Relaxed structures: ZrN on AlSb(110)

The contact is strained to fit the semiconductor's face, in one or more orientations, and the learned potential PET-MAD chose the terminations. DFT then relaxed each cell, with the semiconductor's middle held.

A periodic cell with two interfaces (Al45N48Sb42Zr48), relaxed in r2SCAN:
183
Lattice="0 6.1803 0 -13.1104 0 0 -3.5652 1.6675 46.1157" pbc="T T T"
Sb -10.925 1.545 1.093
Sb -6.555 1.545 1.093
Sb -2.185 1.545 1.093
Al -13.11 6.18 1.093
Al -8.74 6.18 1.093
Al -4.37 6.18 1.093
Al -10.925 3.09 3.278
Al -6.555 3.09 3.278
Al -2.185 3.09 3.278
Sb -13.11 4.635 3.278
Sb -8.74 4.635 3.278
Sb -4.37 4.635 3.278
Sb -10.925 1.545 5.463
Sb -6.555 1.545 5.463
Sb -2.185 1.545 5.463
Al -13.11 6.18 5.463
Al -8.74 6.18 5.463
Al -4.37 6.18 5.463
Al -10.927 3.098 7.631
Sb -13.119 4.633 7.648
Sb -8.735 4.634 7.648
Sb -4.372 4.64 7.647
Al -6.551 3.088 7.654
Al -2.193 3.088 7.654
Sb -10.928 1.534 9.789
Al -13.134 6.196 9.818
Al -8.722 6.198 9.818
Al -4.373 6.164 9.848
Sb -6.549 1.561 9.861
Sb -2.197 1.56 9.86
Al -10.928 3.18 11.877
Sb -4.373 4.521 12.015
Sb -13.107 4.715 12.033
Sb -8.751 4.716 12.032
Al -2.115 3.05 12.095
Al -6.633 3.051 12.097
Al -4.374 6.521 13.711
Sb -10.928 1.81 14.154
Sb -6.62 1.547 14.354
Sb -2.132 1.551 14.354
Al -12.944 6.111 14.365
Al -8.92 6.117 14.36
Al -10.923 4.249 15.294
N -10.944 3.875 17.228
N -4.38 0.79 17.342
Zr -12.602 2.304 17.323
Zr -9.277 2.306 17.309
Zr -6.027 2.336 17.296
Zr -2.741 2.337 17.303
N -14.23 3.878 17.342
N -7.646 3.877 17.33
N -4.384 3.887 17.283
Zr -12.615 5.425 17.322
Zr -9.254 5.423 17.327
N -14.236 0.792 17.404
N -10.94 0.775 17.414
N -7.638 0.796 17.396
Zr -6.015 5.433 17.384
Zr -2.751 5.434 17.387
Zr -10.933 3.888 19.541
Zr -14.214 0.795 19.635
Zr -10.937 0.789 19.634
Zr -7.666 0.796 19.624
Zr -4.386 0.808 19.638
N -12.573 2.336 19.555
N -9.306 2.337 19.573
N -6.02 2.342 19.595
N -2.746 2.342 19.601
Zr -14.217 3.875 19.644
Zr -7.66 3.876 19.63
Zr -4.384 3.874 19.614
N -12.586 5.432 19.623
N -9.29 5.432 19.624
N -6.017 5.428 19.587
N -2.752 5.427 19.574
N -10.941 0.795 21.932
N -7.664 0.797 21.932
N -4.383 0.798 21.942
Zr -12.576 2.345 21.916
Zr -6.019 2.339 21.936
Zr -2.748 2.339 21.944
N -14.216 3.885 21.946
N -10.939 3.885 21.894
N -7.66 3.884 21.926
N -4.386 3.883 21.942
Zr -6.022 5.431 21.933
Zr -2.747 5.429 21.921
N -14.212 0.795 21.951
Zr -9.301 2.341 21.951
Zr -12.578 5.429 21.956
Zr -9.302 5.43 21.96
N -12.578 2.337 24.248
N -9.299 2.34 24.23
N -2.747 2.342 24.216
Zr -14.217 3.886 24.221
Zr -10.938 3.889 24.231
Zr -7.659 3.889 24.2
Zr -4.387 3.885 24.248
N -12.578 5.428 24.227
N -9.299 5.432 24.229
N -6.025 5.43 24.224
N -2.746 5.43 24.203
Zr -14.222 6.976 24.241
Zr -10.943 6.972 24.206
Zr -7.655 6.973 24.225
Zr -4.385 6.974 24.221
N -6.025 2.342 24.254
Zr -9.293 2.346 26.514
Zr -2.756 2.337 26.514
Zr -12.578 5.424 26.52
Zr -9.294 5.43 26.512
Zr -6.021 5.446 26.536
Zr -2.748 5.427 26.519
Zr -12.576 2.344 26.602
Zr -6.028 2.347 26.594
N -14.222 3.882 26.56
N -10.939 3.886 26.561
N -7.659 3.89 26.64
N -4.389 3.887 26.632
N -14.211 6.979 26.643
N -10.939 6.977 26.621
N -7.66 6.98 26.586
N -4.392 6.977 26.588
N -12.572 5.423 28.727
N -2.749 5.42 28.73
N -9.298 5.454 28.745
N -6.017 5.455 28.75
N -9.295 2.34 28.768
N -2.737 2.341 28.791
N -6.031 2.369 28.807
Zr -10.882 3.89 28.838
N -12.578 2.333 28.908
Zr -14.239 3.872 28.851
Zr -4.369 3.916 28.891
Zr -14.238 6.928 28.878
Zr -10.932 6.959 28.893
Zr -7.704 6.992 28.907
Zr -4.331 6.988 28.943
Zr -7.681 3.933 28.975
Al -6.006 2.248 30.795
Al -12.519 2.71 30.876
Al -10.355 4.509 31.723
Al -14.437 4.613 31.777
Sb -8.011 6.211 31.792
Sb -3.653 6.203 31.784
Al -5.848 4.586 31.916
Sb -12.372 6.434 31.962
Al -7.999 1.579 34.044
Al -3.62 1.563 34.029
Sb -14.555 3.192 34.087
Sb -10.167 3.198 34.085
Al -12.354 1.675 34.223
Sb -5.805 3.119 34.158
Al -14.549 4.714 36.285
Al -10.138 4.723 36.283
Al -5.783 4.727 36.3
Sb -12.345 6.233 36.325
Sb -7.971 6.272 36.272
Sb -3.598 6.275 36.272
Al -12.325 1.649 38.469
Al -7.953 1.651 38.455
Al -3.586 1.651 38.456
Sb -14.512 3.19 38.478
Sb -10.137 3.191 38.473
Sb -5.769 3.196 38.485
Al -14.491 4.758 40.653
Al -10.12 4.758 40.653
Al -5.75 4.758 40.653
Sb -12.305 6.303 40.653
Sb -7.935 6.303 40.653
Sb -3.565 6.303 40.653
Al -12.305 1.667 42.838
Al -7.935 1.667 42.838
Al -3.565 1.667 42.838
Sb -14.491 3.213 42.838
Sb -10.12 3.213 42.838
Sb -5.75 3.213 42.838
Al -14.491 4.758 45.023
Al -10.12 4.758 45.023
Al -5.75 4.758 45.023
Sb -12.305 6.303 45.023
Sb -7.935 6.303 45.023
Sb -3.565 6.303 45.023
